Relaxed surfaces of Th5Sb6CsNa (R3m)

Miller indices refer to the conventional cell with roughly a = 4.6 Å, c = 74.9 Å. A slab's termination, or an adsorbate's site, needn't be the most stable one. Unless it was free, the lattice is the bulk crystal's, which may come from another functional.

A (0001) slab (1 Cs, 1 Na, 6 Sb and 5 Th atoms), relaxed in r2SCAN+rVV10 with the first 7 atoms held:
13
Lattice="4.5712 0 0 -2.2856 3.9588 0 0 0 38.0542" pbc="T T F"
Sb 0 0 13.048
Th 2.286 1.32 14.845
Sb 0 2.639 16.637
Th 0 0 18.426
Sb 2.286 1.32 20.21
Th 0 2.639 21.985
Sb 0 0 23.81
Na 0 0 8.074
Sb 2.286 1.32 9.467
Th 0 2.639 11.242
Th 2.286 1.32 25.658
Sb 0 2.639 27.382
Cs 0 0 29.87

A (0 1 -1 14) slab (4 Cs, 4 Na, 24 Sb and 20 Th atoms), relaxed in r2SCAN+rVV10 with the first 26 atoms held:
52
Lattice="4.5712 0 0 0 31.0503 0 0 0 26.399" pbc="T T F"
Sb 2.286 0.563 11.4
Th 0 2.786 11.404
Sb 2.286 5.005 11.404
Th 0 7.217 11.4
Sb 2.286 9.468 11.425
Sb 2.286 13.908 11.428
Sb 2.286 22.704 11.372
Th 0 24.936 11.382
Sb 2.286 27.158 11.385
Th 0 29.388 11.394
Th 0 11.74 11.465
Na 0 20.898 11.677
Cs 0 16.69 11.845
Th 2.286 0.431 14.585
Sb 0 2.649 14.586
Th 2.286 4.861 14.582
Sb 0 7.113 14.607
Th 2.286 9.385 14.646
Sb 0 11.553 14.61
Sb 0 20.349 14.554
Th 2.286 22.58 14.564
Sb 0 24.803 14.567
Th 2.286 27.032 14.576
Sb 0 29.258 14.582
Na 2.286 18.543 14.859
Cs 2.286 14.335 15.027
Cs 2.286 18.631 7.102
Sb 0 2.896 8.045
Sb 0 7.263 8.041
Sb 0 16.018 8.044
Sb 0 29.587 8.05
Sb 0 11.658 8.139
Sb 0 25.278 8.116
Th 2.286 0.719 8.39
Th 2.286 5.082 8.392
Th 2.286 9.428 8.402
Th 2.286 13.965 8.375
Na 2.286 23.366 8.416
Th 2.286 27.392 8.368
Th 0 2.458 17.595
Th 0 6.85 17.617
Th 0 20.358 17.61
Th 0 24.782 17.585
Th 0 29.162 17.594
Sb 2.286 8.948 17.848
Sb 2.286 0.287 17.947
Sb 2.286 4.644 17.924
Sb 2.286 22.581 17.904
Sb 2.286 26.976 17.935
Sb 2.286 18.234 17.987
Cs 0 11.692 18.419
Na 0 16.679 19.058

A (0 1 -1 14) slab (4 Cs, 4 Na, 24 Sb and 20 Th atoms), relaxed in r2SCAN+rVV10 with the first 13 atoms held:
52
Lattice="4.5712 0 0 0 31.0503 0 0 0 29.2758" pbc="T T F"
Sb 2.286 17.993 14.249
Sb 2.286 0.294 14.281
Th 0 2.506 14.276
Sb 2.286 4.758 14.302
Th 0 7.029 14.341
Sb 2.286 9.197 14.305
Th 0 20.225 14.259
Sb 2.286 22.447 14.262
Th 0 24.677 14.271
Sb 2.286 26.903 14.277
Th 0 29.125 14.28
Na 0 16.188 14.554
Cs 0 11.979 14.722
Na 0 22.637 8.339
Cs 2.286 13.921 9.966
Sb 0 2.552 10.909
Sb 0 11.312 10.913
Sb 0 20.551 10.912
Sb 0 24.877 10.876
Sb 0 29.233 10.915
Sb 0 6.95 11.024
Th 2.286 0.372 11.265
Th 2.286 4.715 11.277
Th 2.286 9.26 11.256
Na 2.286 18.646 11.285
Th 2.286 22.687 11.257
Th 2.286 27.052 11.257
Th 2.286 0.104 17.445
Sb 0 2.394 17.404
Sb 0 15.597 17.414
Th 2.286 17.863 17.438
Sb 0 20.062 17.355
Sb 0 24.514 17.366
Sb 0 28.956 17.367
Th 2.286 4.688 17.53
Sb 0 6.868 17.544
Th 2.286 22.283 17.487
Th 2.286 26.746 17.471
Na 2.286 13.798 17.979
Cs 2.286 9.716 18.128
Th 0 2.1 20.424
Th 0 20.019 20.397
Th 0 24.401 20.397
Th 0 28.752 20.391
Th 0 15.366 20.534
Sb 2.286 4.199 20.713
Sb 2.286 17.778 20.712
Sb 2.286 22.205 20.805
Sb 2.286 26.577 20.804
Sb 2.286 30.941 20.764
Sb 2.286 13.34 20.891
Cs 0 6.943 21.359

A (0 1 -1 11) slab (8 Cs, 8 Na, 48 Sb and 40 Th atoms), relaxed in r2SCAN+rVV10 with the first 38 atoms held:
104
Lattice="9.1424 0 0 2.2856 28.8707 0 0 0 30.0681" pbc="T T F"
Sb 2.286 12.28 12.574
Sb 6.857 12.28 12.574
Th 4.571 10.071 12.816
Th 9.142 10.071 12.816
Sb 2.286 7.852 13.051
Sb 6.857 7.852 13.051
Na 4.571 6.09 13.554
Na 9.142 6.09 13.554
Sb 4.571 27.986 14.076
Sb 9.142 27.986 14.076
Cs 4.571 1.926 14.185
Cs 9.142 1.926 14.185
Th 2.286 25.835 14.352
Th 6.857 25.835 14.352
Sb 4.571 23.573 14.563
Sb 9.142 23.573 14.563
Th 2.286 21.332 14.786
Th 6.857 21.332 14.786
Sb 4.571 19.134 15.034
Sb 9.142 19.134 15.034
Th 2.286 16.929 15.278
Th 6.857 16.929 15.278
Sb 4.571 14.719 15.519
Sb 9.142 14.719 15.519
Th 2.286 12.506 15.759
Th 6.857 12.506 15.759
Sb 4.571 10.29 15.996
Sb 9.142 10.29 15.996
Th 2.286 8.08 16.238
Th 6.857 8.08 16.238
Sb 4.571 5.861 16.473
Sb 9.142 5.861 16.473
Na 2.286 4.1 16.976
Na 6.857 4.1 16.976
Sb 2.286 25.996 17.498
Sb 6.857 25.996 17.498
Cs 4.571 28.807 17.607
Cs 9.142 28.807 17.607
Cs 2.286 1.624 7.596
Sb 9.142 22.769 8.161
Sb 4.571 18.609 8.358
Sb 9.143 18.504 8.501
Th 2.187 20.673 8.718
Th 6.956 20.672 8.718
Sb 4.572 14.253 8.937
Sb 9.142 14.305 9.001
Th 2.342 16.476 9.158
Th 6.801 16.477 9.158
Sb 4.564 10.023 9.544
Sb 9.15 10.019 9.535
Th 2.282 12.156 9.547
Th 6.861 12.153 9.547
Cs 6.856 3.711 9.885
Na 2.287 8.116 10.031
Na 6.856 8.197 10.045
Sb 4.567 0.922 10.39
Sb 9.147 0.922 10.39
Th 9.143 27.804 11.012
Sb 2.314 25.512 11.073
Sb 6.828 25.512 11.073
Th 4.571 27.805 11.06
Th 9.143 23.316 11.278
Th 4.571 23.296 11.457
Th 4.571 18.881 11.734
Sb 2.275 21.116 11.709
Sb 6.867 21.116 11.709
Th 9.142 18.882 11.791
Sb 2.284 16.712 12.194
Sb 6.858 16.714 12.195
Th 4.572 14.516 12.276
Th 9.141 14.515 12.302
Th 4.571 23.842 17.809
Th 9.142 23.846 17.817
Sb 2.281 21.564 17.899
Sb 6.862 21.564 17.899
Th 4.571 19.322 18.247
Th 9.143 19.307 18.318
Sb 2.305 17.1 18.354
Sb 6.837 17.1 18.354
Th 9.143 14.928 18.623
Th 4.571 14.882 18.771
Th 9.142 10.523 19.007
Th 4.571 10.551 19.012
Sb 2.253 12.737 19.071
Sb 6.89 12.737 19.07
Th 4.572 6.157 19.514
Th 9.142 6.163 19.513
Sb 2.293 8.39 19.567
Sb 6.85 8.389 19.566
Sb 2.284 4.076 20.107
Sb 6.858 4.076 20.11
Th 2.236 21.65 20.945
Th 6.907 21.65 20.945
Sb 4.571 23.738 20.998
Sb 9.143 23.817 21.004
Cs 2.318 26.555 21.289
Cs 6.825 26.555 21.289
Na 4.57 2.688 21.382
Na 9.144 2.688 21.386
Th 2.353 17.405 21.357
Th 6.79 17.405 21.357
Sb 4.572 19.565 21.514
Sb 9.143 19.5 21.712
Sb 4.572 15.356 21.908

A (01-18) slab (3 Cs, 3 Na, 18 Sb and 15 Th atoms), relaxed in r2SCAN+rVV10 with the first 13 atoms held:
39
Lattice="4.5712 0 0 0 27.0973 0 0 0 26.7996" pbc="T T F"
Sb 2.286 15.683 11.836
Cs 2.286 2.824 12.128
Sb 0 0.021 12.375
Th 0 13.518 12.353
Sb 2.286 11.349 12.868
Th 2.286 25.02 12.92
Th 0 9.188 13.387
Sb 0 22.802 13.415
Sb 2.286 7.016 13.901
Th 2.286 20.608 13.919
Sb 0 18.459 14.443
Na 0 5.332 14.622
Th 2.286 16.302 14.964
Cs 0 3.966 7.339
Sb 0 17.019 8.308
Sb 2.286 1.435 8.602
Th 2.286 15.052 8.845
Sb 0 12.769 9.091
Th 0 26.593 9.373
Sb 2.286 24.289 9.695
Th 2.286 10.692 9.923
Sb 0 8.549 10.1
Th 0 22.168 10.461
Sb 2.286 20.025 10.672
Na 2.286 6.847 10.893
Th 0 17.912 11.283
Sb 0 14.132 15.313
Th 2.286 12.002 15.908
Cs 0 1.173 16.12
Sb 2.286 25.427 16.113
Th 0 23.304 16.389
Sb 0 9.907 16.66
Th 2.286 7.715 16.865
Sb 2.286 21.245 17.221
Th 0 19.045 17.399
Sb 0 5.686 17.74
Th 0 14.945 18.153
Sb 2.286 17.028 18.299
Na 2.286 4.662 19.273

A (0 1 -1 11) slab (4 Cs, 4 Na, 24 Sb and 20 Th atoms), relaxed in r2SCAN+rVV10 with the first 18 atoms held:
52
Lattice="4.5712 0 0 2.2856 28.8707 0 0 0 29.5454" pbc="T T F"
Sb 4.571 11.173 12.57
Th 2.286 8.967 12.814
Sb 4.571 6.758 13.055
Th 2.286 4.545 13.295
Sb 4.571 2.328 13.532
Th 2.286 0.119 13.773
Sb 2.286 26.77 14.009
Na 4.571 25.009 14.511
Sb 2.286 18.034 15.034
Cs 4.571 20.845 15.143
Th 4.571 15.883 15.31
Sb 2.286 13.621 15.52
Th 4.571 11.38 15.744
Sb 2.286 9.182 15.992
Th 4.571 6.977 16.236
Sb 2.286 4.767 16.477
Th 4.571 2.555 16.717
Sb 2.286 0.338 16.954
Cs 4.571 23.366 5.651
Sb 2.286 21.374 7.508
Th 4.571 19.509 8.488
Sb 2.286 17.259 8.614
Sb 2.286 12.951 8.951
Th 4.571 15.12 9.203
Sb 2.286 8.654 9.464
Th 4.571 10.853 9.572
Sb 2.286 4.347 9.94
Th 4.571 6.541 10.051
Sb 2.286 0.084 10.465
Th 4.571 2.219 10.511
Cs 2.286 22.901 10.912
Na 2.286 27.133 11.004
Sb 4.571 20.021 11.531
Th 2.286 17.818 11.887
Sb 4.571 15.601 12.214
Th 2.286 13.358 12.276
Th 2.286 27.043 17.239
Sb 4.571 24.733 17.497
Th 2.286 13.737 18.545
Na 2.286 23.047 18.51
Sb 4.571 15.848 18.563
Cs 2.286 18.646 18.848
Th 2.286 9.377 18.999
Sb 4.571 11.582 19.085
Th 2.286 5.079 19.474
Sb 4.571 7.269 19.592
Th 2.286 0.766 19.941
Sb 4.571 2.966 20.06
Th 4.571 25.333 20.544
Sb 2.286 27.52 20.536
Sb 2.286 23.38 21.526
Na 4.571 22.114 22.836
